Relaxed structures: Pnma Mg2SiO4(100) on P42/mnm MgF2(100)

1 cell of Mg2SiO4(100) on 2 of MgF2(100), with [001] along [010]; the film is strained by +1.9% and −3.2% in the plane and +0.7% along its normal. The learned potential PET-MAD placed the film on the substrate, for up to three pairs of terminations. DFT then relaxed up to 6 Å on each side of the interface, with the rest of the substrate held and the rest of the film rigid, and the same atoms of each slab alone.

The interface (32 F, 32 Mg, 32 O and 8 Si atoms), relaxed in r2SCAN+rVV10:
104
Lattice="0 4.5863 0 -6.0533 0 0 0 0 51.2" pbc="T T F"
F -3.028 1.638 6.609
F -0.001 1.638 6.609
Mg -4.541 2.237 7.591
Mg -1.514 2.237 7.591
F -3.027 3.308 8.438
F 0 3.308 8.438
F -4.541 0.953 9.05
F -1.514 0.953 9.05
Mg -3.027 0.003 9.928
Mg -0.001 0.003 9.928
F -4.54 3.659 10.817
F -1.514 3.659 10.817
F -3.027 1.375 11.338
F 0 1.375 11.338
Mg -4.54 2.293 12.238
Mg -1.513 2.293 12.238
F -3.027 3.198 13.143
F 0 3.198 13.143
F -4.54 0.905 13.627
F -1.513 0.905 13.627
Mg -3.027 0 14.531
Mg 0 0 14.531
F -4.54 3.682 15.436
F -1.513 3.682 15.436
F -3.027 1.388 15.92
F 0 1.388 15.92
Mg -4.54 2.293 16.825
Mg -1.513 2.293 16.825
F -3.027 3.198 17.729
F 0 3.198 17.729
F -4.54 0.905 18.213
F -1.513 0.905 18.213
Mg -3.027 0 19.118
Mg 0 0 19.118
F -1.513 3.622 19.943
F -4.54 3.633 19.98
F -3.018 1.324 20.603
F -0.007 1.324 20.603
Mg -1.513 2.304 21.408
Mg -4.539 2.348 21.476
F -2.958 3.348 22.169
F -0.066 3.348 22.169
F -4.539 0.972 22.884
F -1.512 1.153 23.252
Mg -5.963 4.501 23.77
Mg -3.114 4.501 23.77
F -4.539 3.308 24.154
F -1.512 3.554 24.422
Mg -1.511 1.891 25.333
O -5.884 0.903 25.61
O -3.192 0.903 25.609
Si -4.538 1.506 26.355
O -4.538 3.059 26.681
O -1.511 2.87 26.99
Mg -6.019 4.1 27.48
Mg -3.057 4.1 27.48
O -4.537 0.798 27.873
O -1.51 0.57 28.39
Si -1.512 2.17 28.484
O -2.82 2.846 29.177
O -0.203 2.844 29.177
Mg -4.537 1.857 29.69
Mg -1.505 4.169 30.31
O -5.834 0.542 30.889
O -3.22 0.559 30.893
O -4.543 2.854 31.62
Si -4.527 4.454 31.596
O -1.515 3.097 32.005
Mg -6.043 1.818 32.558
Mg -3.017 1.817 32.555
O -4.52 0.54 33.108
O -1.493 0.782 33.494
Si -1.51 3.769 33.517
O -2.814 3.077 34.222
O -0.201 3.095 34.222
Mg -4.528 4.058 34.826
Mg -1.501 1.765 35.379
O -5.842 0.787 35.984
O -3.228 0.803 35.983
Si -4.536 1.477 36.688
O -4.521 3.077 36.711
O -1.495 2.834 37.096
Mg -6.045 4.112 37.65
Mg -3.018 4.114 37.648
O -4.543 0.805 38.199
O -1.518 0.563 38.586
Si -1.503 2.163 38.608
O -2.811 2.837 39.315
O -0.196 2.853 39.311
Mg -4.534 1.88 39.911
Mg -1.51 4.143 40.504
O -5.844 0.553 41.04
O -3.229 0.551 41.041
Si -4.537 4.463 41.729
O -4.537 2.866 41.83
O -1.509 3.055 42.231
Mg -2.974 1.783 42.744
Mg -0.045 1.784 42.746
O -4.538 0.59 43.24
O -1.51 0.72 43.602
Si -1.511 3.726 43.769
O -2.863 3.099 44.427
O -0.161 3.098 44.429
Mg -4.539 3.886 44.629

The strained slab of Pnma Mg2SiO4(100) alone (16 Mg, 32 O and 8 Si atoms), relaxed in r2SCAN+rVV10:
56
Lattice="0 4.5863 0 -6.0533 0 0 0 0 33.6" pbc="T T F"
Mg -1.507 1.591 7.294
O -5.883 0.807 7.457
O -3.185 0.807 7.457
Si -4.534 1.438 8.121
O -4.534 3.019 8.288
O -1.507 2.898 8.656
Mg -5.994 4.084 9.151
Mg -3.073 4.084 9.151
O -4.533 0.769 9.66
O -1.507 0.586 10.062
Si -1.508 2.183 10.17
O -2.817 2.859 10.855
O -0.198 2.857 10.855
Mg -4.534 1.858 11.398
Mg -1.502 4.185 11.997
O -5.831 0.553 12.587
O -3.217 0.569 12.591
O -4.541 2.865 13.317
Si -4.524 4.465 13.294
O -1.513 3.107 13.703
Mg -6.04 1.829 14.256
Mg -3.014 1.828 14.252
O -4.517 0.55 14.806
O -1.49 0.793 15.191
Si -1.507 3.779 15.214
O -2.812 3.087 15.919
O -0.199 3.105 15.92
Mg -4.525 4.068 16.524
Mg -1.498 1.776 17.076
O -5.84 0.797 17.681
O -3.225 0.813 17.68
Si -4.534 1.487 18.386
O -4.519 3.088 18.409
O -1.493 2.844 18.794
Mg -6.042 4.122 19.348
Mg -3.016 4.124 19.345
O -4.54 0.815 19.897
O -1.515 0.573 20.283
Si -1.501 2.173 20.305
O -2.808 2.847 21.013
O -0.193 2.864 21.009
Mg -4.531 1.89 21.608
Mg -1.507 4.153 22.201
O -5.841 0.564 22.738
O -3.226 0.562 22.738
Si -4.534 4.473 23.426
O -4.535 2.876 23.527
O -1.506 3.066 23.928
Mg -2.972 1.794 24.442
Mg -0.043 1.794 24.444
O -4.535 0.601 24.938
O -1.508 0.731 25.299
Si -1.508 3.736 25.466
O -2.861 3.109 26.124
O -0.158 3.108 26.127
Mg -4.536 3.897 26.327
